Relaxed surfaces of Au2TiWO6 (C2)

Miller indices refer to the conventional cell with roughly a = 5.3 Å, b = 9.0 Å, c = 6.4 Å, beta = 106.1°. A slab's termination, or an adsorbate's site, needn't be the most stable one. Unless it was free, the lattice is the bulk crystal's, which may come from another functional.

A (20-1) slab (12 Au, 36 O, 6 Ti and 6 W atoms), relaxed in r2SCAN+U with the first 32 atoms held:
60
Lattice="9.0208 0 0 0 12.4934 0 0 0 22.6393" pbc="T T F"
O 7.271 0.535 8.626
O 2.761 6.782 8.626
O 1.758 0.536 8.666
O 6.268 6.783 8.666
Au 1.624 2.567 8.754
Au 7.414 2.567 8.754
O 1.758 4.597 8.841
Au 2.904 8.813 8.754
Au 6.134 8.813 8.754
O 6.268 10.843 8.841
O 7.271 4.598 8.881
O 2.761 10.845 8.881
O 4.556 4.503 9.362
O 0.046 10.749 9.362
Ti 3.072 5.504 10.07
W 5.935 5.504 10.07
W 1.425 11.751 10.07
Ti 7.582 11.751 10.07
O 0.046 0.259 10.778
O 4.556 6.506 10.778
O 2.761 0.164 11.259
O 6.268 0.165 11.299
O 1.758 6.412 11.299
O 7.271 6.411 11.259
Au 2.904 2.195 11.387
Au 6.134 2.195 11.387
Au 1.624 8.442 11.387
Au 7.414 8.442 11.387
O 2.761 4.227 11.514
O 6.268 4.226 11.474
O 1.758 10.472 11.474
O 7.271 10.474 11.514
Au 2.061 9.249 6.05
O 6.885 12.17 6.009
O 2.198 7.236 6.136
O 1.971 11.272 6.092
O 6.331 5.097 6.199
O 2.91 4.54 6.339
Au 3.819 2.786 6.853
O 0.157 5.662 6.873
O 4.596 10.997 6.941
W 1.945 5.785 7.151
Ti 7.313 5.702 7.333
Ti 2.976 11.904 7.333
O 4.517 0.941 7.406
W 5.938 12.181 7.413
O 0.006 3.824 12.735
W 1.429 5.077 12.728
Ti 7.487 5.352 12.808
Ti 2.803 11.553 12.807
W 6.457 11.47 12.989
O 0.085 6.261 13.197
Au 8.33 1.978 13.288
O 4.669 11.591 13.266
O 7.422 0.223 13.801
O 1.824 12.158 13.943
O 6.483 5.984 14.05
O 6.712 10.02 14.005
O 2.377 5.091 14.131
Au 6.573 8.007 14.092

A (20-1) slab with H2O added as an adsorbate (12 Au, 2 H, 37 O, 6 Ti and 6 W atoms), relaxed in r2SCAN+U with the first 14 atoms held:
63
Lattice="9.0208 0 0 0 12.4934 0 0 0 22.6393" pbc="T T F"
Au 2.061 9.249 6.05
O 6.885 12.17 6.009
O 2.198 7.236 6.136
O 1.971 11.272 6.092
O 6.331 5.097 6.198
O 2.91 4.54 6.338
Au 3.819 2.786 6.853
O 0.157 5.662 6.873
O 4.596 10.997 6.941
W 1.945 5.785 7.151
Ti 7.313 5.702 7.333
Ti 2.976 11.904 7.332
O 4.517 0.941 7.406
W 5.938 12.181 7.413
O 1.799 0.54 8.564
O 2.771 6.782 8.622
O 6.249 6.841 8.6
O 7.113 0.671 8.652
Au 1.625 2.6 8.713
Au 6.244 8.872 8.683
Au 7.288 2.656 8.751
Au 2.925 8.822 8.786
O 6.424 10.89 8.797
O 7.225 4.636 8.926
O 1.781 4.655 8.855
O 2.786 10.859 8.951
O 4.54 4.523 9.497
O 0.057 10.818 9.463
Ti 2.994 5.495 10.1
W 5.912 5.626 10.1
W 1.448 11.838 10.058
Ti 7.562 11.945 10.098
O 0.077 0.443 10.677
O 4.543 6.629 10.735
O 7.292 6.628 11.145
O 2.756 0.291 11.227
O 6.378 0.335 11.347
Au 2.741 2.282 11.43
O 1.924 6.559 11.412
Au 7.421 8.656 11.358
Au 6.205 2.38 11.474
Au 1.746 8.576 11.453
O 1.776 10.605 11.537
O 2.517 4.274 11.564
O 6.32 4.453 11.586
O 7.3 10.678 11.591
W 1.403 5.284 12.826
Ti 7.484 5.638 12.781
O 8.943 4.092 12.893
Ti 2.809 11.746 12.898
W 6.478 11.694 13.051
O 0.103 6.545 13.178
O 4.709 11.98 13.278
Au 8.352 2.188 13.387
H 2.522 9.116 13.663
O 1.841 0.074 13.911
O 7.515 0.387 13.866
O 6.459 6.215 14.034
Au 6.522 8.223 14.081
O 2.754 9.952 14.108
O 6.637 10.226 14.062
O 2.361 5.296 14.226
H 2.132 10.069 14.836

A (20-1) slab with H2O added as an adsorbate (12 Au, 2 H, 37 O, 6 Ti and 6 W atoms), relaxed in r2SCAN+U with the first 14 atoms held:
63
Lattice="9.0208 0 0 0 12.4934 0 0 0 22.6393" pbc="T T F"
Au 2.061 9.249 6.05
O 6.885 12.17 6.009
O 2.198 7.236 6.136
O 1.971 11.272 6.092
O 6.331 5.097 6.198
O 2.91 4.54 6.338
Au 3.819 2.786 6.853
O 0.157 5.662 6.873
O 4.596 10.997 6.941
W 1.945 5.785 7.151
Ti 7.313 5.702 7.333
Ti 2.976 11.904 7.332
O 4.517 0.941 7.406
W 5.938 12.181 7.413
O 1.82 0.539 8.588
O 7.126 0.667 8.644
O 2.763 6.77 8.626
O 6.228 6.838 8.59
Au 1.634 2.592 8.725
Au 7.284 2.656 8.745
Au 6.237 8.868 8.674
Au 2.928 8.815 8.791
O 6.435 10.884 8.787
O 1.767 4.643 8.851
O 7.208 4.636 8.925
O 2.79 10.856 8.952
O 4.523 4.512 9.5
O 0.071 10.801 9.481
Ti 2.968 5.471 10.105
W 5.887 5.632 10.093
W 1.463 11.827 10.073
Ti 7.579 11.931 10.081
O 0.087 0.433 10.679
O 4.512 6.623 10.731
O 7.262 6.645 11.135
O 2.748 0.241 11.298
O 6.375 0.359 11.305
O 1.881 6.527 11.399
Au 1.713 8.549 11.437
Au 7.399 8.676 11.358
Au 2.723 2.243 11.468
Au 6.182 2.401 11.453
O 1.808 10.582 11.533
O 2.479 4.24 11.562
O 6.293 4.467 11.586
O 7.274 10.705 11.589
W 1.361 5.265 12.818
Ti 7.444 5.672 12.778
O 8.887 4.093 12.88
Ti 2.871 11.628 12.94
W 6.427 11.764 13.012
O 0.074 6.539 13.185
O 4.678 12.206 13.238
Au 8.315 2.192 13.369
H 2.877 9.144 13.547
O 3.117 10.048 13.78
O 7.54 0.364 13.867
O 1.737 0.066 13.986
O 6.394 6.263 14.003
Au 6.389 8.271 14.035
O 6.459 10.277 13.997
O 2.321 5.255 14.217
H 1.301 12.196 14.764

A (20-1) slab with NH3 added as an adsorbate (12 Au, 3 H, 1 N, 36 O, 6 Ti and 6 W atoms), relaxed in r2SCAN+U with the first 14 atoms held:
64
Lattice="9.0208 0 0 0 12.4934 0 0 0 22.6393" pbc="T T F"
Au 2.061 9.249 6.05
O 6.885 12.17 6.009
O 2.198 7.236 6.136
O 1.971 11.272 6.092
O 6.331 5.097 6.198
O 2.91 4.54 6.338
Au 3.819 2.786 6.853
O 0.157 5.662 6.873
O 4.596 10.997 6.941
W 1.945 5.785 7.151
Ti 7.313 5.702 7.333
Ti 2.976 11.904 7.332
O 4.517 0.941 7.406
W 5.938 12.181 7.413
O 1.804 0.54 8.567
O 2.771 6.777 8.622
O 6.237 6.837 8.598
O 7.117 0.666 8.653
Au 1.626 2.596 8.714
Au 6.236 8.868 8.678
Au 7.286 2.653 8.751
Au 2.931 8.82 8.786
O 6.428 10.884 8.791
O 1.774 4.649 8.855
O 7.216 4.634 8.925
O 2.791 10.859 8.952
O 4.531 4.518 9.497
O 0.065 10.818 9.46
Ti 2.98 5.485 10.1
W 5.9 5.624 10.096
W 1.462 11.839 10.068
Ti 7.58 11.926 10.086
O 0.083 0.436 10.68
O 4.531 6.622 10.74
O 7.281 6.635 11.142
O 2.765 0.293 11.225
O 6.386 0.343 11.338
Au 2.738 2.281 11.439
O 1.894 6.554 11.394
Au 1.719 8.575 11.437
Au 7.418 8.665 11.351
Au 6.206 2.387 11.472
O 1.781 10.602 11.537
O 2.506 4.273 11.574
O 6.313 4.457 11.587
O 7.294 10.688 11.59
W 1.391 5.302 12.822
Ti 7.47 5.651 12.776
O 8.931 4.108 12.895
Ti 2.836 11.721 12.899
W 6.475 11.741 13.037
O 0.083 6.558 13.18
O 4.723 12.092 13.298
Au 8.358 2.202 13.388
H 3.833 9.213 13.79
O 7.543 0.392 13.871
O 1.833 12.465 13.932
O 6.434 6.245 14.018
O 6.565 10.252 14.042
Au 6.477 8.25 14.058
N 3.114 9.865 14.101
O 2.356 5.334 14.218
H 2.252 9.334 14.188
H 3.378 10.16 15.037

A (20-1) slab (12 Au, 36 O, 6 Ti and 6 W atoms), relaxed in r2SCAN+U with the first 14 atoms held:
60
Lattice="9.0208 0 0 0 12.4934 0 0 0 22.6393" pbc="T T F"
Au 2.061 9.249 6.05
O 6.885 12.17 6.009
O 2.198 7.236 6.136
O 1.971 11.272 6.092
O 6.331 5.097 6.198
O 2.91 4.54 6.338
Au 3.819 2.786 6.853
O 0.157 5.662 6.873
O 4.596 10.997 6.941
W 1.945 5.785 7.151
Ti 7.313 5.702 7.333
Ti 2.976 11.904 7.332
O 4.517 0.941 7.406
W 5.938 12.181 7.413
O 1.77 0.541 8.547
O 2.773 6.787 8.62
O 6.254 6.839 8.604
O 7.114 0.672 8.653
Au 1.612 2.609 8.704
Au 6.237 8.873 8.698
Au 7.293 2.656 8.752
Au 2.934 8.825 8.788
O 6.408 10.895 8.812
O 7.227 4.634 8.923
O 1.781 4.663 8.859
O 2.791 10.865 8.948
O 0.046 10.821 9.424
O 4.532 4.525 9.499
W 1.422 11.826 10.021
Ti 2.994 5.518 10.11
W 5.912 5.614 10.101
Ti 7.534 11.962 10.111
O 0.071 0.428 10.687
O 4.552 6.633 10.734
O 2.769 0.34 11.164
O 7.294 6.603 11.151
O 6.363 0.3 11.365
Au 2.743 2.314 11.409
O 1.945 6.571 11.439
Au 7.449 8.625 11.362
Au 6.194 2.352 11.473
Au 1.784 8.589 11.489
O 1.796 10.619 11.52
O 2.524 4.291 11.567
O 6.313 4.429 11.579
O 7.361 10.652 11.602
Ti 2.868 11.769 12.748
W 1.405 5.288 12.84
Ti 7.486 5.606 12.786
O 8.953 4.076 12.889
W 6.537 11.599 13.076
O 0.094 6.531 13.185
O 4.736 11.709 13.25
Au 8.329 2.183 13.388
O 7.468 0.393 13.864
O 1.906 12.391 13.892
O 6.465 6.176 14.043
Au 6.601 8.18 14.121
O 6.796 10.18 14.121
O 2.356 5.277 14.242
